Relaxed point defects in Zn2GeO4 (R-3)

Each is one defect in a periodic cell, named by the atoms that it adds and removes. Nearby atoms may have rearranged, and its site needn't be the most stable one. Unless it was free, the lattice is the bulk crystal's, which may come from another functional.

One O vacancy (Ge12O47Zn24, charge +2), loosely relaxed in r2SCAN:
83
Lattice="7.1244 -4.1133 6.3435 -7.1244 -4.1133 6.3435 0 -8.2266 -6.3435" pbc="T T T"
O -2.145 -9.784 -2.496
O 2.356 -9.349 -2.525
O -0.216 -5.598 -2.517
Zn -1.44 -5.559 -1.093
O 4.752 -11.256 -0.906
O -4.96 -10.854 -0.904
O 0.186 -2.665 -0.948
Zn -1.678 -10.581 -0.783
Zn 2.835 -8.617 -0.807
O 0.26 -10.836 -0.658
O -2.227 -7.222 -0.659
O 2.129 -6.746 -0.675
Ge 2.701 -5.886 0.742
Zn 4.222 -12.003 0.81
Ge 1.217 -10.89 0.829
Zn -5.336 -9.966 0.789
O -2.306 -9.657 0.787
O 2.323 -9.501 0.816
O -4.629 -8.152 0.831
Ge -2.875 -7.984 0.802
O 2.326 -4.178 0.768
Zn 1.04 -2.674 0.77
O 2.312 -12.272 0.857
O 2.271 -6.735 2.217
O -2.445 -4.016 2.232
O -2.46 -12.371 2.319
O -4.963 -11.051 2.342
O 0.22 -10.832 2.296
Ge 5.947 -9.685 2.327
O -2.248 -7.201 2.27
Zn -1.12 -13.768 2.437
Ge -4.197 -12.646 2.368
O 4.871 -11.095 2.393
Zn -1.718 -10.574 2.375
Zn 2.914 -8.62 2.418
O 4.84 -8.309 2.391
Zn 5.441 -6.469 2.395
O 0.023 -2.741 2.378
Ge -1.726 -2.396 2.359
Zn -1.451 -5.524 2.66
Zn 4.278 -12.075 3.95
Zn -5.404 -10.039 3.946
Zn 1.759 -5.873 3.893
O 4.865 -5.481 3.931
O 2.467 -4.074 3.907
Ge 1.726 -14.021 4.005
O -0.023 -13.745 3.999
Zn 1.128 -10.889 4.024
O -4.81 -8.191 3.964
Zn -2.887 -7.934 4.002
Ge -5.903 -6.801 3.95
O -4.79 -5.412 3.972
Ge 4.213 -3.831 3.958
Zn 1.15 -2.661 3.963
O 2.38 -12.382 4.091
O -2.261 -9.788 4.086
O 2.381 -9.357 4.131
O -0.196 -5.623 4.076
O -2.288 -4.196 5.438
O -2.38 -12.347 5.485
Ge -1.79 -10.695 5.522
O 2.2 -6.809 5.53
Zn 5.37 -6.398 5.538
Zn -4.219 -4.427 5.54
Zn -1.148 -13.857 5.551
O -0.029 -10.737 5.612
Ge 2.844 -8.451 5.578
O 4.609 -8.201 5.605
O -2.247 -6.973 5.557
Ge -1.164 -5.553 5.571
O -2.559 -9.938 7.004
O 2.316 -9.278 7.038
Zn 1.172 -10.866 7.126
Zn 1.706 -5.868 7.139
O -0.23 -5.574 7.052
O -0.169 -13.793 7.23
Zn -3.207 -7.193 7.185
O 5.002 -5.584 7.256
O -4.579 -5.426 7.252
Zn 2.741 -8.48 8.744
O 0.241 -10.8 8.826
O -2.325 -7.099 8.865
O 2.15 -6.645 8.862

One Zn vacancy (Ge12O48Zn23, charge -2), relaxed in r2SCAN:
83
Lattice="7.1244 -4.1133 6.3435 -7.1244 -4.1133 6.3435 0 -8.2266 -6.3435" pbc="T T T"
O -2.033 -9.684 -2.514
O 2.43 -9.379 -2.498
O -0.288 -5.613 -2.493
O -4.555 -10.754 -1.021
O 4.774 -11.231 -0.919
O 0.2 -2.569 -0.898
Zn -1.824 -10.575 -0.792
Zn 2.832 -8.473 -0.825
Zn -1.204 -5.627 -0.795
O 0.201 -10.839 -0.704
O -2.391 -7.158 -0.668
O 2.038 -6.685 -0.74
O 2.297 -12.246 0.713
Ge 1.659 -5.823 0.748
Zn 4.224 -11.991 0.799
Ge 1.179 -10.87 0.765
O -2.05 -9.532 0.8
O 2.256 -9.449 0.765
Ge -2.943 -7.993 0.814
O -0.09 -5.514 0.783
O 2.368 -4.206 0.816
Zn 1.181 -2.662 0.791
O -4.638 -8.247 0.887
O 0.205 -10.871 2.24
O 2.083 -6.728 2.217
O -2.345 -7.115 2.265
Zn -1.08 -13.897 2.429
Ge -4.151 -12.607 2.393
O -2.373 -12.475 2.367
O 4.761 -11.032 2.377
O -4.633 -10.949 2.421
Zn -1.808 -10.622 2.358
Ge 5.865 -9.621 2.364
Zn 2.84 -8.547 2.373
Zn 5.428 -6.445 2.391
Zn -1.186 -5.554 2.38
Zn -4.315 -4.401 2.388
O -2.394 -4.015 2.391
O 0.06 -2.663 2.361
Ge -1.697 -2.392 2.376
O 4.74 -8.245 2.507
O 2.364 -12.393 3.85
Zn -5.465 -9.982 3.773
Zn -2.911 -7.921 3.939
Zn 1.731 -5.882 3.942
O 2.46 -4.081 3.943
Ge 1.791 -14.067 4.009
O 0.007 -13.907 4.026
Zn 4.253 -12.023 3.964
Zn 1.146 -10.901 3.951
Ge -5.907 -6.751 3.988
O 4.839 -5.515 3.989
O -4.815 -5.354 4.001
Ge 4.211 -3.851 3.977
Zn 1.157 -2.633 3.958
O -2.102 -9.721 4.08
O 2.314 -9.311 4.095
O -4.839 -8.153 4.069
O -0.217 -5.613 4.085
O -2.381 -12.256 5.507
Ge -1.687 -10.633 5.538
O -2.263 -7.029 5.541
O 2.267 -6.834 5.533
Zn -1.106 -13.778 5.606
O 0.069 -10.871 5.554
Ge 2.868 -8.51 5.577
O 4.624 -8.289 5.616
Zn 5.36 -6.496 5.567
Ge -1.213 -5.595 5.556
Zn -4.269 -4.374 5.614
O -2.296 -4.217 5.554
O -2.146 -9.776 7.016
O 2.262 -9.296 7.032
O -0.23 -5.695 7.019
Zn 1.174 -11.048 7.148
Zn -2.863 -7.941 7.126
Zn 1.719 -5.865 7.122
O -0.274 -13.646 7.295
O 4.957 -5.605 7.264
O -4.693 -5.276 7.287
O -2.299 -7.224 8.839
O 2.115 -6.687 8.807
O 0.242 -10.777 8.863

One Zn vacancy (Ge12O48Zn23, charge -1, atomic moments summing to 0.9 μB), loosely relaxed in r2SCAN:
83
Lattice="7.1244 -4.1133 6.3435 -7.1244 -4.1133 6.3435 0 -8.2266 -6.3435" pbc="T T T"
O -2.053 -9.693 -2.517
O 2.399 -9.355 -2.498
O -0.275 -5.619 -2.49
O -4.582 -10.727 -0.997
O 4.769 -11.228 -0.919
O 0.202 -2.592 -0.908
Zn -1.791 -10.578 -0.808
Zn 2.833 -8.478 -0.815
Zn -1.196 -5.611 -0.794
O 0.211 -10.848 -0.704
O -2.394 -7.152 -0.682
O 2.053 -6.68 -0.74
O 2.298 -12.257 0.745
Zn 4.226 -12.002 0.791
Ge 1.187 -10.876 0.766
O -2.062 -9.548 0.795
O 2.261 -9.454 0.77
Ge -2.889 -7.987 0.8
Ge 1.662 -5.826 0.754
O -0.091 -5.542 0.791
O 2.362 -4.202 0.794
Zn 1.173 -2.664 0.79
O -4.62 -8.245 0.892
O 0.195 -10.875 2.233
O 2.101 -6.724 2.221
O -2.375 -7.112 2.266
Zn -1.094 -13.896 2.435
Ge -4.167 -12.614 2.392
O -2.395 -12.472 2.364
O 4.787 -11.036 2.361
O -4.632 -10.928 2.418
Zn -1.799 -10.631 2.356
Ge 5.884 -9.623 2.361
Zn 2.86 -8.543 2.37
Zn 5.443 -6.442 2.389
Zn -1.185 -5.549 2.386
Zn -4.316 -4.41 2.38
O -2.399 -4.023 2.398
O 0.055 -2.674 2.361
Ge -1.701 -2.398 2.373
O 4.765 -8.246 2.493
Zn -5.468 -9.981 3.799
O 2.361 -12.372 3.895
Zn 4.262 -12.018 3.939
Zn 1.136 -10.873 3.934
Ge 1.776 -14.042 4.001
O -0.002 -13.905 4.028
O -4.827 -8.146 4.006
Zn -2.895 -7.927 3.962
Ge -5.904 -6.745 3.985
Zn 1.724 -5.892 3.95
O 4.854 -5.512 3.982
O -4.823 -5.335 4.01
O 2.458 -4.09 3.955
Ge 4.209 -3.854 3.979
Zn 1.158 -2.642 3.952
O -2.112 -9.734 4.076
O 2.323 -9.311 4.088
O -0.229 -5.621 4.093
O -2.377 -12.265 5.507
O 0.068 -10.871 5.549
Ge -1.693 -10.639 5.539
O 2.249 -6.849 5.549
Zn -1.111 -13.786 5.614
Ge 2.87 -8.517 5.574
O 4.625 -8.29 5.611
O -2.282 -7.015 5.553
Zn 5.361 -6.496 5.562
Ge -1.221 -5.591 5.567
Zn -4.267 -4.357 5.612
O -2.306 -4.208 5.574
O -2.138 -9.775 7.016
O 2.285 -9.337 7.028
O -0.239 -5.685 7.031
Zn 1.161 -11.05 7.124
Zn -2.865 -7.95 7.134
Zn 1.711 -5.872 7.132
O -0.242 -13.633 7.292
O 4.953 -5.615 7.261
O -4.738 -5.237 7.277
O 0.265 -10.785 8.843
O -2.326 -7.204 8.842
O 2.125 -6.688 8.826

One Ge vacancy (Ge11O48Zn24, charge -4), loosely relaxed in r2SCAN:
83
Lattice="7.1244 -4.1133 6.3435 -7.1244 -4.1133 6.3435 0 -8.2266 -6.3435" pbc="T T T"
O 2.284 -9.178 -2.577
O -2.227 -9.811 -2.498
O -0.135 -5.761 -2.422
O -4.902 -10.75 -0.974
O 3.039 -6.5 -0.89
O 0.146 -2.837 -0.909
O 5.002 -11.295 -0.812
O 0.313 -10.861 -0.782
Zn -1.582 -10.586 -0.827
Zn 2.787 -8.427 -0.821
Zn -1.22 -5.594 -0.779
O -2.398 -7.17 -0.714
Ge 1.212 -10.854 0.714
O -2.3 -9.596 0.717
O -4.731 -8.112 0.744
O -0.106 -5.469 0.719
Zn 0.845 -3.804 0.675
Zn 4.287 -12.051 0.811
Zn -5.297 -9.993 0.785
O 2.214 -9.385 0.761
Ge -2.977 -7.944 0.763
O 2.352 -12.202 0.919
O 2.441 -3.534 1.56
O 0.189 -10.833 2.178
O -2.398 -7.125 2.224
Ge -4.234 -12.412 2.346
Zn -1.753 -10.522 2.341
Zn -1.13 -5.564 2.293
O -0.071 -2.809 2.299
Zn -1.183 -13.793 2.368
O -2.452 -12.342 2.371
O 5.037 -11.26 2.401
Ge 6.036 -9.779 2.427
Zn 2.83 -8.533 2.39
O 4.849 -8.501 2.427
Zn 4.902 -6.533 2.378
O -2.5 -4.124 2.424
Ge -1.785 -2.497 2.392
O -4.662 -10.684 2.462
O 2.855 -6.663 2.536
Zn 1.645 -2.738 3.225
Zn 1.829 -5.799 3.824
Ge 1.709 -14 3.924
O -0.046 -13.767 3.947
O 2.323 -12.345 3.924
Zn 4.231 -12.075 3.936
Zn 0.945 -10.909 3.997
O -1.97 -9.627 4.031
O -4.8 -8.027 4.034
Zn -2.867 -7.901 3.975
Ge -6.03 -6.753 3.954
O -0.195 -5.698 4.039
O 5.124 -5.486 4.04
O -5.068 -5.245 3.97
O 2.218 -9.388 4.085
Ge 4.397 -3.878 4.07
Zn -5.291 -9.91 4.175
O 2.646 -4.041 4.328
O -0.192 -10.997 5.525
Ge -2.098 -10.634 5.535
Ge 2.755 -8.495 5.516
O 4.515 -8.316 5.515
O 2.113 -6.846 5.538
Ge -1.204 -5.59 5.503
Zn -4.242 -4.425 5.531
O -2.293 -4.189 5.472
Zn -1.049 -13.73 5.603
O -2.384 -12.408 5.623
O -2.323 -6.968 5.595
Zn 5.367 -6.561 5.6
O -2.006 -9.657 7.035
O 2.18 -9.299 6.995
O -0.246 -5.558 6.994
Zn 0.91 -10.86 7.087
Zn 1.715 -5.791 7.077
Zn -2.986 -7.977 7.231
O -4.96 -4.782 7.235
O -0.108 -13.921 7.3
O 4.79 -5.74 7.28
Zn 2.717 -8.532 8.694
O 0.111 -10.928 8.845
O 2.092 -6.659 8.788
O -2.162 -7.21 8.939

One Ge vacancy (Ge11O48Zn24, charge -3, atomic moments summing to 0.9 μB), loosely relaxed in r2SCAN:
83
Lattice="7.1244 -4.1133 6.3435 -7.1244 -4.1133 6.3435 0 -8.2266 -6.3435" pbc="T T T"
O -2.212 -9.784 -2.49
O 2.29 -9.216 -2.495
O -0.125 -5.76 -2.437
O 4.889 -11.246 -0.859
O -4.901 -10.799 -0.947
O 0.152 -2.791 -0.918
O 0.292 -10.836 -0.772
Zn -1.652 -10.576 -0.805
Zn 2.806 -8.381 -0.771
Zn -1.18 -5.577 -0.786
O -2.361 -7.163 -0.704
Ge 1.218 -10.855 0.738
O -2.318 -9.598 0.743
O -0.087 -5.372 0.734
Zn 0.791 -3.688 0.709
O 2.353 -12.21 0.847
Zn 4.301 -12.044 0.793
Zn -5.307 -9.983 0.79
O 2.186 -9.372 0.778
O -4.725 -8.118 0.753
Ge -2.971 -7.933 0.763
O 2.503 -3.45 1.37
O 0.18 -10.88 2.176
O -2.381 -7.106 2.214
Zn -1.765 -10.554 2.343
Zn -1.13 -5.556 2.293
Zn -1.166 -13.799 2.379
Ge -4.236 -12.551 2.37
O -2.463 -12.37 2.431
O 5.012 -11.242 2.391
O -4.77 -10.853 2.407
Ge 6.031 -9.774 2.421
Zn 2.856 -8.507 2.386
O 4.859 -8.482 2.448
Zn 4.952 -6.522 2.368
O -2.475 -4.1 2.434
O -0.04 -2.748 2.353
Ge -1.782 -2.47 2.397
O 2.857 -6.625 2.471
Zn 1.815 -5.875 3.82
Zn 1.271 -2.659 3.767
Ge 1.72 -14.029 3.948
O 2.325 -12.368 3.946
Zn 4.227 -12.041 3.944
Zn -2.872 -7.901 3.944
Ge -6.019 -6.76 3.937
O -0.038 -13.813 3.958
Zn 0.969 -10.905 3.993
O -1.961 -9.62 4.01
O -4.807 -8.055 3.975
O -0.182 -5.644 4.038
O 5.054 -5.459 4.031
O -5.027 -5.271 3.963
Ge 4.324 -3.851 4.023
Zn -5.275 -9.95 4.112
O 2.249 -9.387 4.07
O 2.563 -4.056 4.169
O -4.064 -10.58 5.422
O -0.176 -10.977 5.511
Ge -2.073 -10.625 5.517
Ge 2.78 -8.511 5.516
O 4.537 -8.313 5.521
O -2.295 -6.959 5.545
O 2.124 -6.864 5.539
Ge -1.188 -5.57 5.502
Zn -4.246 -4.469 5.549
O -2.295 -4.184 5.502
Zn -1.074 -13.739 5.589
Zn 5.353 -6.544 5.566
O -2.372 -12.387 5.676
O -1.977 -9.652 7.021
O 2.211 -9.316 6.995
O -0.241 -5.559 6.998
Zn 0.915 -10.858 7.082
Zn 1.718 -5.814 7.083
Zn -2.861 -7.96 7.155
O -0.124 -13.922 7.286
O 4.831 -5.722 7.272
O -4.807 -5.105 7.257
Zn 2.742 -8.534 8.691
O 0.104 -10.9 8.84
O 2.118 -6.661 8.798
O -2.188 -7.206 8.897

One interstitial O atom (Ge12O49Zn24, charge -2), loosely relaxed in r2SCAN:
85
Lattice="7.1244 -4.1133 6.3435 -7.1244 -4.1133 6.3435 0 -8.2266 -6.3435" pbc="T T T"
O -0.56 -6.843 -2.576
O -0.13 -4.44 -2.579
O -2.122 -9.775 -2.521
O 2.403 -9.348 -2.507
Zn -2.63 -7.866 -2.452
Zn 1.364 -5.956 -2.4
Zn -1.083 -5.66 -0.977
O 4.775 -11.285 -0.921
O -4.96 -10.91 -0.909
O 0.294 -2.382 -0.892
Zn -1.732 -10.614 -0.813
Zn 2.858 -8.501 -0.812
O 0.221 -10.891 -0.701
O 2.087 -6.714 -0.709
O -2.515 -7.084 -0.644
O 2.299 -12.33 0.741
O 2.221 -9.474 0.727
O -0.086 -5.59 0.725
Zn 4.236 -12.013 0.828
Ge 1.219 -10.933 0.763
Zn -5.437 -10.061 0.81
O -2.247 -9.621 0.762
Ge -2.955 -7.981 0.792
Ge 1.673 -5.874 0.784
Zn 1.188 -2.691 0.781
O -4.706 -8.247 0.865
O 2.369 -4.242 0.855
O 0.25 -10.911 2.249
O 4.847 -8.273 2.239
O 2.101 -6.806 2.229
O 4.479 -10.82 2.304
Zn 2.981 -8.666 2.327
O -2.341 -7.189 2.257
Zn -1.187 -5.598 2.326
Zn -1.155 -13.852 2.431
Ge -4.189 -12.606 2.381
O -2.431 -12.39 2.359
O -4.837 -10.962 2.415
Zn -1.704 -10.577 2.364
Zn -4.326 -4.529 2.448
O -2.4 -4.066 2.362
O 0.056 -2.705 2.365
Ge -1.705 -2.442 2.355
Ge 5.959 -9.681 2.556
Zn 1.273 -10.955 3.942
Ge -6.014 -6.998 3.918
Zn 1.731 -5.929 3.931
O 4.825 -5.568 3.95
Zn 1.177 -2.652 3.944
Ge 1.732 -14.082 3.987
O -0.037 -13.826 4.019
O 2.474 -12.483 3.967
O -4.794 -8.306 4.026
Zn -2.941 -7.921 3.974
O -4.694 -5.642 3.962
O 2.458 -4.111 3.956
Ge 4.217 -3.904 3.969
O -2.031 -9.714 4.069
O 2.347 -9.309 4.073
O -0.235 -5.633 4.067
O -2.354 -12.281 5.461
O 0.113 -10.964 5.517
Ge -1.642 -10.66 5.512
Ge 2.963 -8.506 5.53
O 4.711 -8.299 5.518
O 2.272 -6.861 5.541
Zn 5.47 -6.509 5.531
Ge -1.222 -5.602 5.545
Zn -4.284 -4.571 5.49
O -2.332 -4.227 5.534
Zn -1.16 -13.819 5.637
O -2.253 -7.042 5.57
O -2.086 -9.798 6.987
O 2.4 -9.297 6.997
O -0.255 -5.652 7.032
Zn 1.205 -10.845 7.11
Zn -2.846 -8 7.137
Zn 1.694 -5.948 7.14
O -0.247 -13.955 7.344
O 4.971 -5.631 7.252
O -4.719 -5.253 7.279
Zn -1.587 -10.614 8.721
O 0.351 -10.419 8.778
O -2.329 -7.207 8.846
O 2.087 -6.782 8.858

One interstitial O atom (Ge12O49Zn24, charge -1, atomic moments summing to 0.9 μB), loosely relaxed in r2SCAN:
85
Lattice="7.1244 -4.1133 6.3435 -7.1244 -4.1133 6.3435 0 -8.2266 -6.3435" pbc="T T T"
O -0.122 -4.517 -2.69
O -2.112 -9.767 -2.519
O 2.387 -9.325 -2.504
O -0.413 -6.691 -2.524
Zn 1.486 -5.891 -2.403
O 4.771 -11.301 -0.927
O -4.979 -10.893 -0.916
Zn -1.134 -5.694 -0.896
O 0.282 -2.463 -0.902
Zn -1.71 -10.596 -0.808
Zn 2.852 -8.5 -0.807
O 0.236 -10.873 -0.702
O -2.492 -7.144 -0.669
O 2.113 -6.693 -0.706
O 2.262 -9.49 0.742
O -0.077 -5.588 0.736
O 2.302 -12.325 0.767
Zn 4.235 -12.04 0.799
Ge 1.224 -10.927 0.765
Zn -5.425 -10.053 0.798
O -2.258 -9.629 0.771
Ge -2.953 -7.992 0.801
Ge 1.685 -5.851 0.783
Zn 1.192 -2.67 0.793
O -4.704 -8.239 0.874
O 2.37 -4.221 0.853
O 0.234 -10.889 2.235
O -2.346 -7.171 2.249
O 2.105 -6.786 2.228
O 4.596 -10.96 2.346
Zn 2.92 -8.619 2.345
O 4.812 -8.321 2.269
Zn -1.174 -5.589 2.342
Zn -1.175 -13.872 2.401
Ge -4.191 -12.594 2.387
O -2.434 -12.4 2.359
O -4.811 -10.935 2.41
Zn -1.717 -10.59 2.364
Zn 5.484 -6.526 2.368
Zn -4.288 -4.478 2.422
O -2.377 -4.057 2.354
O 0.068 -2.69 2.373
Ge -1.69 -2.432 2.357
Ge 5.935 -9.714 2.478
Zn 4.308 -12.049 3.918
Zn 1.197 -10.943 3.94
Ge -5.928 -6.898 3.94
Zn 1.728 -5.926 3.941
O 4.83 -5.584 3.947
Zn 1.194 -2.65 3.947
Ge 1.684 -14.1 3.974
O -0.075 -13.846 3.995
O 2.385 -12.482 3.978
O -4.77 -8.246 4.047
Zn -2.886 -7.931 3.968
O -4.708 -5.537 3.965
O 2.459 -4.117 3.964
Ge 4.217 -3.919 3.962
O -2.047 -9.728 4.075
O 2.352 -9.347 4.074
O -0.23 -5.646 4.07
O -2.359 -12.29 5.486
O 0.096 -10.958 5.539
Ge -1.659 -10.667 5.522
Ge 2.958 -8.523 5.523
O 4.713 -8.324 5.49
O 2.289 -6.873 5.535
Zn 5.454 -6.521 5.534
Ge -1.221 -5.593 5.544
Zn -4.26 -4.517 5.524
O -2.319 -4.208 5.529
Zn -1.178 -13.838 5.608
O -2.271 -7.021 5.567
O -2.1 -9.803 6.996
O 2.413 -9.311 7.002
O -0.248 -5.648 7.022
Zn 1.204 -10.845 7.113
Zn -2.845 -7.996 7.129
Zn 1.696 -5.941 7.122
O 4.978 -5.648 7.242
O -0.244 -13.98 7.309
O -4.744 -5.219 7.281
O 0.32 -10.52 8.801
O -2.337 -7.223 8.841
O 2.088 -6.764 8.842

One interstitial Zn atom (Ge12O48Zn25, charge +2), relaxed in r2SCAN:
85
Lattice="7.1244 -4.1133 6.3435 -7.1244 -4.1133 6.3435 0 -8.2266 -6.3435" pbc="T T T"
O -1.681 -9.512 -2.473
O 1.95 -9.046 -2.473
O -0.273 -6.115 -2.473
Zn 0.002 -8.236 -1.503
O 4.657 -11.206 -0.956
O -4.911 -10.771 -0.956
O 0.254 -2.702 -0.956
Zn -1.764 -10.608 -0.798
Zn 2.94 -8.565 -0.797
Zn -1.182 -5.513 -0.797
O 0.26 -10.291 -0.701
O -1.902 -7.431 -0.699
O 1.641 -6.979 -0.697
O 2.153 -12.213 0.594
O -4.52 -8.101 0.591
O 2.372 -4.377 0.593
Zn 4.093 -12.013 0.743
Zn -5.325 -9.878 0.744
Zn 1.234 -2.793 0.742
Ge 1.202 -10.739 0.789
O -2.279 -9.719 0.841
O 2.424 -9.461 0.838
Ge -2.769 -8.02 0.791
Ge 1.564 -5.933 0.791
O -0.151 -5.502 0.839
O 0.194 -10.775 2.236
O -2.298 -7.125 2.236
O 2.099 -6.793 2.235
O 4.699 -11.091 2.328
O -4.835 -10.864 2.331
O 0.132 -2.729 2.325
Zn -1.258 -13.89 2.412
Ge -4.341 -12.564 2.375
Zn -1.786 -10.703 2.428
Ge 5.924 -9.811 2.373
Zn 3.032 -8.543 2.425
Zn 5.534 -6.483 2.413
Zn -1.249 -5.444 2.428
Zn -4.277 -4.308 2.411
Ge -1.586 -2.303 2.374
O 4.966 -8.339 2.549
O -2.588 -12.476 2.559
O -2.387 -3.864 2.557
Ge 1.658 -14.024 3.94
O 2.361 -12.396 3.896
Zn 1.18 -10.834 3.927
O -4.786 -8.188 3.899
Zn -2.843 -7.951 3.927
Ge -5.847 -6.768 3.94
Zn 1.663 -5.905 3.925
O 2.431 -4.105 3.894
Ge 4.192 -3.895 3.94
O -0.098 -13.81 3.97
Zn 4.214 -12.016 3.956
Zn -5.392 -9.981 3.96
O 4.891 -5.52 3.974
O -4.787 -5.352 3.969
Zn 1.174 -2.693 3.953
O -2.199 -9.802 4.119
O 2.465 -9.351 4.119
O -0.262 -5.527 4.12
O 0.113 -10.872 5.534
O -2.343 -7.004 5.532
O 2.226 -6.812 5.533
Zn -1.163 -13.85 5.579
O -2.341 -12.284 5.613
Ge -1.642 -10.656 5.57
Ge 2.922 -8.437 5.568
O 4.682 -8.224 5.61
Zn 5.454 -6.425 5.582
Ge -1.283 -5.588 5.568
Zn -4.295 -4.411 5.58
O -2.351 -4.174 5.612
Zn 1.267 -10.806 7.095
O -2.089 -9.82 7.054
O 2.428 -9.245 7.053
Zn -2.864 -8.036 7.094
Zn 1.593 -5.846 7.095
O -0.337 -5.61 7.054
O -0.182 -13.905 7.273
O 5.008 -5.546 7.275
O -4.826 -5.233 7.275
O 0.338 -10.856 8.793
O -2.436 -7.211 8.792
O 2.098 -6.627 8.793

One interstitial Zn atom (Ge12O48Zn25, charge +1, atomic moments summing to 0.6 μB), relaxed in r2SCAN:
85
Lattice="7.1244 -4.1133 6.3435 -7.1244 -4.1133 6.3435 0 -8.2266 -6.3435" pbc="T T T"
O -1.715 -9.523 -2.474
O 1.973 -9.066 -2.473
O -0.265 -6.09 -2.475
Zn 0.001 -8.234 -1.507
O 4.659 -11.202 -0.956
O -4.914 -10.779 -0.955
O 0.25 -2.699 -0.953
Zn -1.769 -10.6 -0.793
Zn 2.935 -8.573 -0.792
Zn -1.172 -5.513 -0.795
O 0.252 -10.312 -0.7
O -1.922 -7.411 -0.7
O 1.671 -6.969 -0.698
O 2.16 -12.224 0.599
O -4.535 -8.102 0.599
O 2.381 -4.364 0.6
Zn 4.096 -12.011 0.746
Zn -5.324 -9.884 0.746
Zn 1.229 -2.792 0.748
Ge 1.198 -10.753 0.789
O -2.292 -9.708 0.843
O 2.424 -9.476 0.842
Ge -2.781 -8.006 0.789
Ge 1.582 -5.929 0.789
O -0.135 -5.496 0.841
O 0.189 -10.779 2.241
O -2.303 -7.117 2.24
O 2.107 -6.792 2.239
O 4.7 -11.079 2.325
O -4.824 -10.872 2.326
O 0.12 -2.735 2.326
Zn -1.25 -13.886 2.41
Ge -4.329 -12.574 2.376
Zn -1.79 -10.694 2.423
Ge 5.926 -9.799 2.373
Zn 3.028 -8.546 2.422
Zn 5.527 -6.478 2.413
Zn -1.24 -5.444 2.422
Zn -4.279 -4.319 2.41
Ge -1.6 -2.309 2.374
O 4.96 -8.329 2.545
O -2.574 -12.474 2.553
O -2.394 -3.878 2.55
Ge 1.661 -14.027 3.94
O 2.359 -12.399 3.89
Zn 1.178 -10.839 3.925
O -4.788 -8.187 3.894
Zn -2.847 -7.946 3.925
Ge -5.851 -6.77 3.942
Zn 1.668 -5.905 3.924
O 2.433 -4.104 3.889
Ge 4.191 -3.89 3.941
O -0.097 -13.811 3.972
Zn 4.215 -12.008 3.954
Zn -5.384 -9.988 3.956
O 4.891 -5.516 3.975
O -4.789 -5.354 3.972
Zn 1.167 -2.693 3.955
O -2.2 -9.796 4.119
O 2.463 -9.357 4.118
O -0.257 -5.531 4.118
O 0.109 -10.873 5.532
O -2.341 -7 5.53
O 2.228 -6.817 5.53
Zn -1.163 -13.845 5.58
O -2.342 -12.282 5.62
Ge -1.647 -10.653 5.568
Ge 2.924 -8.444 5.566
O 4.681 -8.226 5.617
Zn 5.449 -6.425 5.583
Ge -1.278 -5.586 5.566
Zn -4.29 -4.414 5.582
O -2.347 -4.174 5.618
Zn 1.257 -10.81 7.095
O -2.078 -9.807 7.053
O 2.413 -9.245 7.051
Zn -2.86 -8.027 7.094
Zn 1.602 -5.852 7.094
O -0.33 -5.626 7.051
O -0.181 -13.9 7.268
O 5.002 -5.548 7.271
O -4.82 -5.239 7.272
O 0.332 -10.842 8.796
O -2.423 -7.211 8.795
O 2.087 -6.641 8.794

One interstitial Ge atom (Ge13O48Zn24, charge +4), loosely relaxed in r2SCAN:
85
Lattice="7.1244 -4.1133 6.3435 -7.1244 -4.1133 6.3435 0 -8.2266 -6.3435" pbc="T T T"
O -1.929 -9.687 -2.504
O 2.23 -9.165 -2.504
O -0.303 -5.821 -2.503
O 5.409 -11.709 -0.892
O -5.724 -11.17 -0.891
O 0.313 -1.798 -0.894
O 0.335 -10.886 -0.655
Zn -1.549 -10.463 -0.742
Zn 2.715 -8.447 -0.743
O -2.473 -7.186 -0.655
O 2.136 -6.605 -0.655
Zn -1.168 -5.763 -0.743
Zn 4.135 -12.083 0.753
Zn -5.41 -9.875 0.754
O -2.398 -9.624 0.782
O 2.412 -9.603 0.78
O -0.016 -5.454 0.782
Zn 1.278 -2.713 0.754
O 2.292 -12.402 0.919
Ge 1.249 -10.955 0.852
O -4.764 -8.121 0.919
Ge -2.989 -7.941 0.853
Ge 1.737 -5.78 0.853
O 2.47 -4.154 0.918
O 4.96 -8.514 2.047
O -2.232 -3.784 2.049
O -2.729 -12.375 2.052
Zn -1.39 -13.755 2.291
O 0.201 -10.903 2.283
Zn -1.773 -10.606 2.346
Zn 2.951 -8.57 2.345
O -2.419 -7.058 2.283
O 2.217 -6.714 2.284
Zn 5.481 -6.663 2.289
Zn -1.178 -5.494 2.347
Zn -4.095 -4.258 2.29
Ge -4.449 -12.374 2.419
O 4.587 -11.251 2.434
O -4.916 -10.686 2.434
Ge 5.818 -10.003 2.418
O 0.327 -2.743 2.433
Ge -1.367 -2.298 2.419
Ge 1.368 -14.154 3.923
O -0.327 -13.709 3.908
Ge -5.817 -6.447 3.921
O 4.911 -5.768 3.908
O -4.585 -5.202 3.907
Ge 4.449 -4.079 3.922
Zn 1.178 -10.953 3.99
Zn -2.95 -7.877 3.99
Zn 1.771 -5.841 3.99
Zn 4.092 -12.193 4.051
Zn -5.483 -9.787 4.051
O -2.222 -9.736 4.053
O 2.423 -9.393 4.052
O -0.203 -5.543 4.055
Zn 1.389 -2.697 4.05
O 2.228 -12.666 4.293
O -4.959 -7.937 4.289
O 2.729 -4.075 4.291
O -2.468 -12.297 5.419
O 4.759 -8.325 5.422
O -2.294 -4.049 5.424
Ge -1.739 -10.669 5.484
Ge 2.985 -8.509 5.485
Ge -1.25 -5.495 5.487
Zn -1.277 -13.737 5.588
O 0.015 -10.99 5.554
O -2.407 -6.852 5.558
O 2.382 -6.831 5.555
Zn 5.416 -6.575 5.587
Zn -4.137 -4.364 5.587
Ge 7.123 -4.113 6.341
O -2.139 -9.848 6.994
O 2.477 -9.267 6.995
O -0.338 -5.56 6.996
Zn 1.164 -10.684 7.081
Zn -2.713 -8.005 7.082
Zn 1.545 -5.987 7.081
O -0.313 -14.654 7.233
O 5.725 -5.282 7.235
O -5.411 -4.741 7.234
O 0.301 -10.624 8.843
O -2.229 -7.289 8.844
O 1.924 -6.764 8.843
